Relaxed point defects in Pb2Ti3O8 (C2/m)

Each is one defect in a periodic cell, named by the atoms that it adds and removes. Nearby atoms may have rearranged, and its site needn't be the most stable one. Unless it was free, the lattice is the bulk crystal's, which may come from another functional.

One interstitial H atom (HO40Pb10Ti15, charge +1), relaxed in HSE06:
66
Lattice="-7.8605 -2.9997 4.7954 2.5994 -2.9997 9.6758 -6.1068 8.9991 -0.0283" pbc="T T T"
O -1.308 1.362 0.474
O -5.746 3.017 1.896
O -5.711 6.017 2.238
Ti -0.934 1.542 2.254
Ti -6.939 4.588 2.447
Ti -6.983 7.468 2.36
O -2.148 2.99 2.588
O -8.211 6.016 2.575
O -2.118 0.003 2.887
Pb -4.043 3.009 4.022
Pb -10.126 5.953 3.964
O -6.537 -1.652 4.263
O -0.463 -1.303 4.309
O -6.566 1.643 4.259
O -6.566 4.366 4.287
H -1.255 2.161 4.603
Ti -1.872 -0.135 4.837
Ti -7.9 2.967 4.809
O -3.127 -1.385 5.336
O -3.045 1.361 5.332
O -9.167 1.627 5.308
O -9.166 4.347 5.324
O -3.031 4.624 5.343
Pb -5.633 -0.002 5.602
Pb -11.704 2.966 5.583
Pb -5.648 6.029 5.604
O -7.502 -2.958 6.714
O -1.434 -0.061 6.735
O -7.503 2.976 6.711
O -7.517 -0.033 6.99
O -7.509 6 7.03
Ti -8.724 1.422 7.233
Ti -2.616 1.55 7.221
Ti -2.592 4.419 7.177
Ti -8.749 4.54 7.197
Ti -2.647 -1.568 7.311
O -3.897 -3.024 7.435
O -3.855 2.994 7.4
O -3.895 0.003 7.739
O -9.98 2.99 7.702
O -3.844 5.99 7.722
Pb 0.366 0.015 8.832
Pb -5.711 3.042 8.814
Pb -5.716 -3.003 8.875
O -2.259 -1.378 9.139
O -2.219 1.351 9.117
O -8.302 1.616 9.084
O -8.303 4.34 9.085
O -8.438 -1.5 9.181
Ti -3.542 0.052 9.646
Ti -9.575 2.987 9.606
O -10.884 4.358 10.141
O -4.855 -1.316 10.19
O -4.827 1.383 10.181
O -4.755 4.631 10.172
Pb -1.283 -3.018 10.43
Pb -7.103 0.099 10.542
O -9.224 2.984 11.526
O -9.217 -0.024 11.835
O -3.126 -2.994 11.868
Ti -4.392 -4.453 12.039
Ti -4.345 -1.562 12.069
O -5.618 -3.005 12.233
O -5.639 0.018 12.561
O -10.029 1.625 13.917
Ti -11.271 2.949 14.403

One interstitial H atom (HO40Pb10Ti15, atomic moments summing to 0.9 μB), loosely relaxed in HSE06:
66
Lattice="-7.8605 -2.9997 4.7954 2.5994 -2.9997 9.6758 -6.1068 8.9991 -0.0283" pbc="T T T"
O -1.35 1.37 0.466
O -5.742 2.949 1.881
O -5.65 5.933 2.22
Ti -0.938 1.51 2.251
Ti -6.944 4.641 2.44
Ti -6.983 7.473 2.372
O -2.143 3.022 2.599
O -8.277 5.917 2.585
O -2.151 0.11 2.916
Pb -4.041 3.006 4.006
Pb -10.121 5.944 3.971
O -6.572 -1.64 4.245
O -0.463 -1.285 4.318
O -6.541 1.624 4.269
O -6.553 4.348 4.294
H -1.226 2.188 4.596
Ti -1.876 -0.115 4.828
Ti -7.868 2.964 4.811
O -3.113 -1.381 5.33
O -3.048 1.378 5.345
O -9.144 1.625 5.317
O -9.136 4.352 5.321
O -3.03 4.622 5.333
Pb -5.645 -0.033 5.604
Pb -11.714 2.968 5.579
Pb -5.647 6.027 5.588
O -7.475 -2.877 6.672
O -1.437 -0.043 6.741
O -7.486 2.991 6.719
O -7.508 -0.014 6.996
O -7.495 6.007 7.027
Ti -8.715 1.405 7.236
Ti -2.62 1.553 7.227
Ti -2.604 4.431 7.176
Ti -8.738 4.532 7.192
Ti -2.637 -1.562 7.304
O -3.885 -3.019 7.421
O -3.866 2.998 7.399
O -3.896 -0.011 7.738
O -9.974 3.016 7.7
O -3.857 5.984 7.7
Pb 0.374 0.041 8.833
Pb -5.715 3.035 8.826
Pb -5.708 -3.007 8.853
O -2.253 -1.385 9.135
O -2.234 1.35 9.127
O -8.301 1.626 9.091
O -8.291 4.346 9.089
O -8.41 -1.482 9.196
Ti -9.572 2.994 9.602
Ti -3.542 0.033 9.654
O -10.885 4.359 10.126
O -4.788 4.652 10.149
O -4.88 -1.329 10.178
O -4.822 1.365 10.178
Pb -1.28 -3.012 10.444
Pb -7.091 0.12 10.567
O -9.227 2.98 11.525
O -3.137 -3.009 11.863
O -9.226 -0.022 11.857
Ti -4.406 -4.45 12.042
Ti -4.346 -1.547 12.07
O -5.633 -3.014 12.223
O -5.632 -0.045 12.577
O -10.058 1.625 13.915
Ti -11.305 2.941 14.407

One interstitial H atom (HO40Pb10Ti15, charge -1), relaxed in HSE06:
66
Lattice="-7.8605 -2.9997 4.7954 2.5994 -2.9997 9.6758 -6.1068 8.9991 -0.0283" pbc="T T T"
O -1.253 1.348 0.582
O -5.851 3.038 1.858
O -5.727 5.957 2.22
Ti -7.026 4.564 2.343
H -3.924 1.525 2.358
Ti -6.946 7.44 2.411
O -8.244 6.048 2.535
O -1.999 3.022 2.671
O -2.013 -0.03 2.928
Pb -4.043 2.871 3.842
Pb -10.108 6.035 3.999
O -6.605 1.659 4.208
O -6.689 4.382 4.232
O -6.569 -1.603 4.259
O -0.389 -1.39 4.336
Ti -7.957 3.037 4.756
Ti -13.872 5.972 4.795
Ti -1.695 0.001 4.869
O -3.008 -1.344 5.34
O -2.982 1.373 5.329
O -9.146 1.603 5.327
O -9.262 4.327 5.285
O -2.94 4.596 5.378
Pb -5.625 0.049 5.532
Pb -11.722 2.97 5.554
Pb -5.633 5.904 5.572
O -7.405 -2.998 6.735
O -7.508 3.052 6.676
O -1.37 -0.003 6.773
O -7.403 0.014 7.027
O -7.504 5.996 7.003
Ti -2.636 -1.569 7.233
Ti -8.662 -1.432 7.231
Ti -8.678 1.466 7.221
Ti -2.636 1.574 7.23
Ti -2.603 4.451 7.196
Ti -8.763 4.554 7.237
O -3.907 -2.981 7.357
O -3.869 3.009 7.431
O -3.895 0.011 7.689
O -9.993 2.954 7.684
O -3.862 5.958 7.759
Pb -5.775 -3.023 8.842
Pb 0.366 -0.045 8.932
Pb -5.741 3.103 8.865
O -8.224 -1.668 9.113
O -2.284 -1.369 9.133
O -2.259 1.35 9.123
O -8.232 1.713 9.085
O -8.44 4.409 9.052
Ti -3.563 0.001 9.599
Ti -9.616 2.999 9.611
O -4.896 -1.331 10.149
O -4.879 1.394 10.125
O -10.993 4.295 10.15
O -4.679 4.623 10.202
Pb -7.346 0.026 10.419
Pb -1.21 -2.864 10.626
O -9.238 3.043 11.544
O -3.252 -3.016 11.806
O -9.222 -0.011 11.897
Ti -4.437 -4.463 12.036
Ti -4.455 -1.567 12.034
O -5.713 -3.009 12.236
O -5.718 0.002 12.524
O -9.971 1.675 13.941

One interstitial Li atom (LiO80Pb20Ti30, charge +1), loosely relaxed in r2SCAN+rVV10:
131
Lattice="10.4599 5.9994 4.8804 -1.7537 11.9987 4.8237 2.5994 -8.9991 9.6758" pbc="T T T"
O 0.375 -0.005 1.925
O 0.387 3.005 2.144
O 3.981 2.996 2.939
Pb 2.095 0.001 4.039
Pb 2.075 5.993 4.05
O 5.662 1.638 4.344
O 5.658 4.364 4.344
O -0.431 4.633 4.296
O -0.452 7.36 4.302
Ti 4.339 2.993 4.871
Ti 4.322 8.997 4.856
O 3.043 -1.639 5.378
O 3.053 1.632 5.381
O 3.045 4.356 5.371
O 9.144 4.669 5.398
O 9.198 7.436 5.378
O 3.059 7.633 5.358
O 3.064 10.368 5.36
Pb 0.504 9.006 5.624
Pb 0.508 2.996 5.651
Pb 6.601 5.995 5.676
O 4.723 3 6.783
O 4.726 8.998 6.774
O 4.742 -0.004 7.109
O 4.737 5.996 7.098
O 4.758 11.99 7.102
Ti 3.476 -4.563 7.272
Ti 3.474 -1.453 7.274
Ti 3.476 1.436 7.28
Ti 9.583 4.453 7.285
Ti 3.463 4.553 7.268
Ti 3.48 7.44 7.27
Ti 9.584 7.564 7.288
Ti 9.596 10.444 7.293
Ti 3.477 10.538 7.279
Ti 3.517 13.419 7.293
O 8.315 3.005 7.45
O 2.208 6.003 7.418
O 2.23 12.002 7.44
O 2.213 -6.004 7.544
O 2.213 -0.005 7.451
O 8.326 9 7.491
O 2.221 9.003 7.746
O 2.224 -2.994 7.753
O 8.334 0.001 7.776
O 2.222 3.001 7.757
O 8.335 6.014 7.78
O 8.33 11.992 7.774
Pb 0.336 6.005 8.85
Pb 6.455 -2.994 8.882
Pb 6.447 3.013 8.892
Pb 6.456 8.998 8.908
Pb 6.46 15.008 8.908
O 3.864 -4.434 9.179
O 3.914 -1.668 9.161
O 10.005 1.369 9.178
O 3.896 1.644 9.166
O 3.887 4.37 9.16
O 10.014 4.639 9.181
O 10.034 7.365 9.178
O 3.879 7.629 9.153
O 3.89 10.355 9.158
Ti 2.611 -8.984 9.683
Li 2.604 -5.999 9.668
Ti 2.588 -3.014 9.672
Ti 8.717 0.008 9.688
Ti 2.596 3.007 9.685
Ti 8.728 6.006 9.703
Ti 2.575 8.992 9.679
Ti 8.705 11.992 9.696
O 7.4 -1.363 10.215
O 7.396 1.363 10.215
O 1.294 1.64 10.199
O 1.273 4.368 10.207
O 7.414 4.644 10.224
O 7.425 7.371 10.229
O 1.269 7.634 10.205
O 7.415 10.629 10.223
O 7.406 13.355 10.216
Pb 4.843 -0.008 10.475
Pb 10.963 3 10.519
Pb 4.848 6.001 10.473
Pb 4.857 11.986 10.49
Pb 5.206 -5.991 10.565
O 2.967 -2.996 11.601
O 9.076 0.004 11.622
O 2.973 3.008 11.607
O 9.082 5.997 11.636
O 2.969 8.986 11.602
O 9.081 11.999 11.625
O 9.097 -2.985 11.942
O 2.983 0 11.913
O 9.074 2.998 11.944
O 2.979 5.998 11.889
O 9.09 15.004 11.932
O 9.096 8.997 11.964
Ti 7.883 -4.431 12.145
Ti 7.774 -1.565 12.091
Ti 1.727 -1.446 12.087
Ti 1.716 1.447 12.091
Ti 7.789 1.581 12.091
Ti 7.825 4.461 12.104
Ti 1.71 4.555 12.089
Ti 7.824 7.56 12.112
Ti 7.841 10.447 12.115
Ti 7.828 13.564 12.103
O 6.56 -3.013 12.293
O 6.546 3.009 12.28
O 6.567 9.003 12.285
O 6.568 -0.007 12.601
O 6.577 6.001 12.609
Pb 10.457 -0.009 13.674
Pb 4.684 2.998 13.719
Pb 10.8 5.992 13.757
O 8.279 -1.35 13.996
O 8.276 1.349 13.992
O 2.168 1.665 13.985
O 2.119 4.432 14.009
O 8.237 4.631 14.023
O 8.244 7.367 14.024
O 8.259 10.644 14.011
Ti 6.98 6.003 14.526
O 11.788 1.566 15.048
O 11.736 4.333 15.072
O 5.624 4.653 15.066
O 5.621 7.35 15.063
Pb 9.218 3.003 15.338
Pb 9.23 9.006 15.331
O 7.334 6.007 16.458
O 10.919 5.999 17.144
O 10.937 8.996 17.457

One interstitial Li atom (LiO40Pb10Ti15, charge +1), loosely relaxed in HSE06:
66
Lattice="-7.8605 -2.9997 4.7954 2.5994 -2.9997 9.6758 -6.1068 8.9991 -0.0283" pbc="T T T"
O -1.265 1.434 0.549
O -5.777 2.989 1.926
O -5.759 6.004 2.255
Ti -6.988 4.552 2.441
Ti -7.029 7.447 2.401
O -8.257 5.996 2.582
O -2.136 3.002 2.65
O -2.133 0.013 2.944
Pb -10.115 5.987 4.011
Pb -3.982 3.019 4.058
O -6.614 -1.566 4.335
O -6.633 1.573 4.319
O -6.596 4.339 4.301
O -0.503 -1.371 4.353
Li -7.874 0.001 4.82
Ti -7.929 2.983 4.813
Ti -7.837 -2.975 4.857
Ti -1.715 0.008 4.854
O -9.144 1.564 5.328
O -9.211 4.332 5.341
O -3.114 -1.326 5.391
O -3.093 1.356 5.404
O -3.053 4.63 5.396
Pb -11.764 3.011 5.623
Pb -5.656 5.97 5.624
Pb -5.272 0.014 5.709
O -7.538 3.012 6.747
O -7.511 -3.002 6.76
O -1.396 -0.002 6.785
O -7.505 0.006 6.989
O -7.526 5.992 7.046
Ti -8.767 -1.439 7.231
Ti -8.728 1.438 7.248
Ti -8.779 4.517 7.238
Ti -2.662 -1.604 7.263
Ti -2.637 1.606 7.289
Ti -2.645 4.486 7.285
O -3.92 -3.002 7.433
O -3.888 3.01 7.476
O -10.014 3.004 7.736
O -3.918 0.001 7.763
O -3.878 5.987 7.773
Pb -0.017 -0.012 8.848
Pb -5.784 -3.018 8.878
Pb -5.758 3.033 8.895
O -8.33 -1.631 9.141
O -2.223 -1.358 9.143
O -8.331 1.647 9.119
O -8.367 4.372 9.124
O -2.203 1.329 9.154
Ti -3.603 -0.011 9.689
Ti -9.64 2.999 9.657
O -4.846 -1.367 10.203
O -4.812 1.371 10.192
O -10.951 4.355 10.197
O -4.816 4.665 10.215
Pb -1.327 -3.018 10.488
Pb -7.387 0.019 10.465
O -9.264 3.001 11.577
O -3.173 -3 11.89
O -9.249 0.002 11.909
Ti -4.435 -4.437 12.093
Ti -4.399 -1.554 12.118
O -5.66 -3.002 12.371
O -5.659 0.007 12.583
O -10.061 1.669 13.972

One interstitial Li atom (LiO40Pb10Ti15, atomic moments summing to 0.9 μB), relaxed in HSE06:
66
Lattice="-7.8605 -2.9997 4.7954 2.5994 -2.9997 9.6758 -6.1068 8.9991 -0.0283" pbc="T T T"
O -1.252 1.431 0.546
O -5.745 3.088 1.887
O -5.754 6.023 2.26
Ti -6.995 4.521 2.442
Ti -7.02 7.425 2.397
O -2.139 3.002 2.643
O -8.26 6.015 2.582
O -2.135 0.027 2.944
Pb -3.989 3.02 4.042
Pb -10.114 5.975 4.006
O -6.605 -1.589 4.341
O -6.642 1.587 4.344
O -6.572 4.345 4.314
O -0.51 -1.371 4.358
Ti -7.82 -2.986 4.847
Ti -1.718 0.007 4.847
Ti -7.906 2.973 4.806
Li -7.852 0.002 4.851
O -9.144 1.569 5.33
O -3.124 -1.332 5.384
O -3.105 1.352 5.386
O -9.216 4.341 5.361
O -3.079 4.63 5.38
Pb -11.769 2.994 5.628
Pb -5.652 5.988 5.637
Pb -5.245 0.012 5.698
O -7.509 -2.993 6.766
O -1.398 -0.007 6.777
O -7.544 3.023 6.757
O -7.509 0.007 6.988
O -7.531 5.994 7.052
Ti -8.758 -1.451 7.223
Ti -8.781 4.511 7.23
Ti -2.669 -1.594 7.274
Ti -8.734 1.432 7.251
Ti -2.638 1.614 7.279
Ti -2.652 4.511 7.273
O -3.926 -2.993 7.441
O -3.896 2.997 7.461
O -3.923 0.002 7.746
O -10.017 2.999 7.734
O -3.882 5.936 7.787
Pb 0.03 -0.023 8.843
Pb -5.77 -3.019 8.882
Pb -5.752 3.045 8.886
O -8.331 -1.63 9.142
O -2.244 -1.352 9.14
O -2.226 1.351 9.138
O -8.333 1.64 9.116
O -8.37 4.365 9.132
Ti -3.599 0.013 9.69
Ti -9.644 3.006 9.666
O -4.84 -1.359 10.185
O -4.848 1.378 10.182
O -10.941 4.352 10.193
O -4.805 4.658 10.218
Pb -1.321 -3.016 10.476
Pb -7.393 0.025 10.465
O -9.256 2.94 11.565
O -3.094 -3.09 11.893
O -9.252 -0.009 11.891
Ti -4.422 -4.368 12.102
Ti -4.403 -1.555 12.1
O -5.724 -3.087 12.412
O -5.686 0.096 12.607
O -10.047 1.651 13.975

One interstitial B atom (BO40Pb10Ti15, charge +3), relaxed in HSE06:
66
Lattice="-7.8605 -2.9997 4.7954 2.5994 -2.9997 9.6758 -6.1068 8.9991 -0.0283" pbc="T T T"
O -1.343 1.173 0.522
O -5.754 6.004 1.842
O -5.749 3.052 1.923
O -2.179 2.954 2.531
Ti -6.987 4.429 2.621
Ti -6.968 7.567 2.636
O -8.099 6.011 2.722
O -2.104 -0.077 2.935
Pb -4.02 2.977 4.022
Pb -10.043 6.054 3.953
O -6.625 1.614 4.234
O -6.578 -1.618 4.272
O -6.463 4.341 4.325
O -0.3 -1.345 4.355
Ti -13.821 6.009 4.736
Ti -7.924 2.89 4.836
Ti -1.74 0.118 4.937
O -9.23 1.624 5.262
O -9.144 4.369 5.283
O -3.069 4.646 5.321
O -2.988 -1.344 5.366
O -3.025 1.365 5.379
Pb -11.456 3.033 5.466
Pb -5.643 0.022 5.582
Pb -5.555 5.997 5.739
O -7.502 -3.033 6.725
O -7.531 2.947 6.664
O -1.337 -0.01 6.763
O -7.55 -0.018 6.938
Ti -8.742 -1.458 7.138
O -7.51 5.995 7.059
Ti -2.639 -1.537 7.192
Ti -8.852 1.394 7.205
Ti -8.8 4.61 7.168
Ti -2.652 1.601 7.301
O -3.9 -2.977 7.39
O -3.861 3.015 7.408
O -10.03 2.983 7.646
O -3.855 6.012 7.736
O -3.824 0.014 7.771
Pb -6.08 2.982 8.535
Pb 0.344 -0.125 8.833
Pb -5.763 -2.892 8.858
O -8.347 1.627 9.022
O -8.32 4.313 9.029
O -8.332 -1.612 9.062
O -2.092 1.347 9.11
O -2.177 -1.369 9.185
Ti -9.688 3.006 9.576
Ti -3.338 -0.026 9.663
O -4.573 1.775 10.107
O -4.577 4.229 10.1
O -10.945 4.37 10.104
O -4.809 -1.197 10.173
Pb -1.292 -3.087 10.44
Pb -7.423 0.021 10.386
B -4.063 3.004 10.448
O -9.258 3.033 11.476
O -3.154 -2.989 11.827
O -9.224 0.014 11.831
Ti -4.404 -4.456 11.996
Ti -4.396 -1.587 12.011
Ti -10.454 1.445 12.001
O -5.645 -2.994 12.159
O -5.638 0.077 12.541
O -9.981 1.675 13.862

One interstitial B atom (BO40Pb10Ti15, charge +1), loosely relaxed in HSE06:
66
Lattice="-7.8605 -2.9997 4.7954 2.5994 -2.9997 9.6758 -6.1068 8.9991 -0.0283" pbc="T T T"
O -1.185 1.442 0.575
B -2.052 2.462 0.761
Pb -3.976 5.925 0.765
O -5.717 3.026 1.845
O -2.118 2.871 2.115
O -5.731 6.027 2.179
Ti -6.961 4.541 2.39
Ti -7.024 7.432 2.416
O -8.226 5.99 2.589
O -2.108 0.026 2.901
O -8.125 3.029 2.962
Pb -4.091 3.005 3.908
Pb -10.117 5.874 3.994
O -6.317 1.717 4.248
O -6.482 -1.738 4.256
O -0.553 -1.369 4.324
O -6.37 4.371 4.282
Ti -1.926 -0.076 4.813
Ti -7.676 3.027 4.849
O -3.195 -1.405 5.306
O -3.222 1.308 5.322
O -8.874 1.626 5.309
O -9 4.341 5.342
O -3.21 4.674 5.351
Pb -5.594 -0.059 5.614
Pb -5.655 6.067 5.672
O -1.549 -0.083 6.743
O -7.439 -2.979 6.788
O -7.393 2.952 6.82
O -7.564 6.001 7.1
O -7.422 -0.022 7.204
Ti -8.602 1.514 7.176
Ti -2.882 1.573 7.191
Ti -2.728 4.441 7.161
Ti -8.827 4.552 7.227
Ti -2.682 -1.579 7.251
O -3.974 -3.082 7.373
Ti -8.496 -1.544 7.389
O -4.056 3.006 7.407
O -9.958 2.929 7.649
O -4.039 0 7.719
O -3.903 6.008 7.771
Pb -5.731 -3.024 8.939
Pb -5.816 3.047 8.963
O -2.434 -1.418 9.098
O -2.344 1.356 9.063
O -8.446 1.544 9.122
O -8.393 4.329 9.123
O -8.4 -1.641 9.223
Ti -3.628 0.007 9.615
Ti -9.639 2.936 9.62
O -4.865 1.365 10.225
O -10.928 4.342 10.191
O -4.81 4.718 10.224
O -4.89 -1.336 10.257
Pb -1.31 -2.954 10.352
Pb -7.43 -0.032 10.567
O -9.281 2.888 11.525
O -3.088 -3.018 11.847
O -9.445 -0.028 11.781
Ti -4.377 -4.436 12.075
Ti -4.304 -1.568 12.084
O -5.531 -3.001 12.338
Pb -7.653 -2.289 13.214
O -10.135 1.565 13.935
Ti -11.301 2.941 14.398

One interstitial B atom (BO40Pb10Ti15, charge +2, atomic moments summing to 0.9 μB), loosely relaxed in HSE06:
66
Lattice="-7.8605 -2.9997 4.7954 2.5994 -2.9997 9.6758 -6.1068 8.9991 -0.0283" pbc="T T T"
O -1.32 1.183 0.523
O -5.761 6.027 1.831
O -5.717 3.126 1.896
O -2.167 2.951 2.532
Ti -6.967 4.42 2.62
Ti -6.964 7.57 2.643
O -8.092 6.032 2.727
O -2.091 -0.063 2.937
Pb -10.035 6.046 3.948
Pb -4.023 2.966 4.01
O -6.578 -1.636 4.276
O -6.611 1.629 4.266
O -6.441 4.353 4.33
O -0.288 -1.34 4.357
Ti -13.821 5.992 4.718
Ti -7.923 2.885 4.822
Ti -1.722 0.124 4.94
O -9.222 1.621 5.259
O -9.158 4.375 5.294
O -3.096 4.637 5.307
O -2.973 -1.353 5.358
O -3.017 1.36 5.365
Pb -11.461 3.014 5.464
Pb -5.644 0.013 5.564
Pb -5.534 6.007 5.754
O -7.498 -3.036 6.727
O -7.545 2.966 6.667
O -1.33 -0.02 6.762
O -7.536 -0.015 6.932
Ti -8.723 -1.458 7.13
O -7.508 5.987 7.065
Ti -2.643 -1.54 7.186
Ti -8.853 1.402 7.209
Ti -8.8 4.604 7.167
Ti -2.663 1.609 7.297
O -3.905 -2.973 7.388
O -3.876 3.002 7.392
O -10.03 2.968 7.643
O -3.861 5.946 7.749
O -3.821 0.006 7.75
Pb -6.071 2.994 8.517
Pb 0.349 -0.13 8.828
Pb -5.759 -2.893 8.863
O -8.338 1.621 9.016
O -8.33 4.308 9.035
O -8.313 -1.61 9.071
O -2.116 1.357 9.099
O -2.197 -1.379 9.185
Ti -9.695 3.001 9.595
Ti -3.353 -0.037 9.659
O -4.84 -1.161 10.143
O -4.596 1.792 10.105
O -4.59 4.24 10.092
O -10.932 4.362 10.09
Pb -1.305 -3.092 10.445
Pb -7.421 0.03 10.401
B -4.08 3.016 10.447
O -9.252 2.959 11.462
O -3.105 -3.066 11.832
O -9.232 0.001 11.827
Ti -4.406 -4.369 12.006
Ti -4.4 -1.529 12.006
Ti -10.449 1.466 11.997
O -5.707 -3.082 12.172
O -5.676 0.14 12.573
O -9.969 1.655 13.87

One interstitial P atom (O40PPb10Ti15, charge +5), relaxed in HSE06:
66
Lattice="-7.8605 -2.9997 4.7954 2.5994 -2.9997 9.6758 -6.1068 8.9991 -0.0283" pbc="T T T"
O -1.333 1.207 0.472
O -5.665 6.023 1.655
O -5.745 3.018 1.884
O -2.138 2.963 2.418
Ti -6.957 4.494 2.482
Ti -6.931 7.481 2.466
O -8.098 6.006 2.652
O -2.104 -0.1 2.875
Pb -4.069 2.963 3.877
Pb -9.964 6.02 3.965
O -6.367 4.4 4.22
O -6.515 -1.781 4.251
O -0.361 -1.344 4.262
O -6.484 1.664 4.254
Ti -1.752 -0.001 4.821
Ti -7.714 3.004 4.873
O -9.047 1.677 5.275
O -9.005 4.425 5.34
O -2.958 -1.384 5.372
O -3.145 1.344 5.38
O -3.245 4.6 5.396
Pb -5.591 -0.07 5.593
Pb -11.131 3.048 5.573
Pb -5.544 6.038 5.739
O -7.511 -3.01 6.697
O -7.444 3.013 6.746
O -1.402 0.099 6.766
O -7.497 -0.043 7.006
Ti -2.681 1.519 7.147
Ti -2.654 4.506 7.133
Ti -8.732 -1.483 7.176
Ti -8.756 1.344 7.179
Ti -8.716 4.657 7.232
O -7.474 6.035 7.198
Ti -2.636 -1.516 7.262
O -3.869 -2.956 7.433
O -3.854 0.01 7.741
O -10.03 2.986 7.666
O -3.866 5.981 7.731
O -3.946 2.974 7.96
Pb -5.774 -2.93 8.847
Pb -6.341 2.951 8.84
Pb 0.407 -0.033 8.887
O -8.409 -1.617 9.066
O -8.466 1.575 9.072
O -8.425 4.322 9.136
O -2.172 -1.206 9.171
O -2.418 4.275 9.241
O -2.4 1.737 9.273
Ti -9.757 2.995 9.537
P -3.506 2.999 9.645
Ti -3.521 -0.018 9.669
O -4.594 1.723 10.049
O -4.611 4.262 10.016
O -4.848 -1.219 10.188
O -10.988 4.336 10.157
Pb -1.312 -2.966 10.43
Pb -7.508 -0.023 10.444
O -9.31 2.898 11.514
O -3.158 -2.995 11.836
O -9.375 -0.007 11.756
Ti -4.39 -4.443 12.037
Ti -4.376 -1.555 12.077
O -5.608 -3.004 12.279
O -5.562 0.102 12.573
Ti -5.244 -5.981 14.445

One interstitial P atom (O40PPb10Ti15, charge +4, atomic moments summing to 0.7 μB), loosely relaxed in HSE06:
66
Lattice="-7.8605 -2.9997 4.7954 2.5994 -2.9997 9.6758 -6.1068 8.9991 -0.0283" pbc="T T T"
O -1.558 1.328 0.449
P -2.659 2.381 0.586
O -2.466 2.91 2.035
O -5.647 3.108 2.042
O -5.731 6.02 2.25
Ti -6.985 7.385 2.434
Ti -6.953 4.537 2.48
O -8.238 5.974 2.584
O -2.175 0.029 2.883
Pb -10.119 5.86 3.965
Pb -4.185 2.954 4.098
O -6.744 -1.656 4.305
O -0.518 -1.304 4.282
O -6.47 4.371 4.326
O -6.394 1.665 4.353
Ti -1.839 0.014 4.775
Ti -7.761 3.032 4.827
O -9.109 1.696 5.248
O -3.113 -1.439 5.28
O -9.03 4.39 5.336
O -3.198 1.234 5.424
O -3.297 4.688 5.391
Pb -5.719 -0.101 5.638
Pb -11.742 3.049 5.654
Pb -5.626 6.119 5.689
O -7.55 -2.922 6.706
O -1.411 -0.097 6.687
O -7.505 2.916 6.8
Ti -2.698 -1.563 7.026
O -7.662 -0.012 7.025
Ti -8.752 1.578 7.106
Ti -2.67 4.422 7.132
Ti -2.751 1.519 7.227
O -7.555 6.042 7.171
Ti -8.638 -1.575 7.262
Ti -8.79 4.618 7.252
O -3.948 -3.013 7.42
O -3.938 2.928 7.466
O -10.092 2.982 7.609
O -3.939 5.961 7.717
O -3.704 -0.165 7.892
Pb -5.711 2.939 8.903
Pb -5.634 -2.837 8.981
O -8.686 1.487 9.025
O -8.491 -1.551 9.1
O -2.092 1.367 9.098
O -8.468 4.243 9.073
Ti -9.844 2.992 9.53
Ti -3.507 5.841 9.531
Ti -3.344 0.122 9.819
O -1.444 -1.156 9.925
O -11.02 4.379 10.139
O -4.243 -1.509 10.205
O -4.674 1.311 10.215
O -4.819 4.612 10.198
Pb -7.516 0.137 10.257
Pb -1.262 -3.511 10.688
O -9.345 2.958 11.481
O -9.321 -0.037 11.715
Ti -4.428 -4.479 12.099
O -3.053 -3.14 12.1
Ti -4.162 -1.613 12.108
O -5.533 -2.917 12.151
O -5.542 -0.058 12.601
Pb -7.465 -1.934 12.865
O -10.121 1.604 13.874

One interstitial P atom (O40PPb10Ti15, charge +3), relaxed in HSE06:
66
Lattice="-7.8605 -2.9997 4.7954 2.5994 -2.9997 9.6758 -6.1068 8.9991 -0.0283" pbc="T T T"
O -1.619 1.206 0.471
O -2.414 2.915 1.911
O -5.579 3.098 2.062
O -5.662 6.051 2.267
Ti -0.867 1.452 2.415
Ti -6.934 7.389 2.44
Ti -6.892 4.52 2.497
O -8.174 5.961 2.614
O -2.205 -0.015 2.894
O -8.041 2.986 2.947
Pb -10.056 5.841 3.95
Pb -4.107 2.943 4.054
O -6.743 -1.661 4.302
O -0.477 -1.259 4.285
O -6.363 4.366 4.343
O -6.328 1.668 4.379
Ti -1.841 0.004 4.77
Ti -7.682 3.058 4.882
O -9.066 1.772 5.213
O -3.097 -1.473 5.283
O -8.94 4.442 5.34
O -3.247 1.19 5.447
O -3.409 4.726 5.4
Pb -11.745 3.079 5.605
Pb -5.72 -0.125 5.663
Pb -5.605 6.142 5.717
O -7.587 -2.892 6.701
O -1.419 -0.109 6.685
O -7.513 2.899 6.833
Ti -2.679 -1.57 7.039
O -7.675 -0.012 7.026
Ti -8.81 1.547 7.062
Ti -2.727 4.441 7.134
Ti -2.789 1.52 7.23
O -7.56 6.04 7.239
Ti -8.795 4.61 7.274
O -3.959 -3.019 7.424
O -3.988 2.905 7.497
O -10.125 3.009 7.572
O -3.981 5.993 7.722
O -3.694 -0.191 7.918
Pb -5.638 -2.794 8.983
O -8.837 1.438 8.993
Pb -5.709 2.876 8.976
O -8.586 -1.51 9.074
O -2.063 1.361 9.078
O -8.51 4.215 9.09
Ti -9.894 2.987 9.509
Ti -3.557 5.866 9.533
Ti -3.264 0.08 9.842
O -1.468 -1.211 9.951
P -0.04 -0.598 10.072
O -11.064 4.401 10.138
O -4.261 -1.489 10.244
Pb -7.589 0.139 10.241
O -4.571 1.317 10.242
O -4.784 4.553 10.207
Pb -1.231 -3.479 10.683
O -9.389 2.934 11.458
O -9.413 -0.012 11.654
Ti -4.415 -4.462 12.101
O -3.039 -3.145 12.092
Ti -4.154 -1.602 12.141
O -5.504 -2.909 12.206
Pb -7.48 -1.903 12.854
O -10.164 1.616 13.849
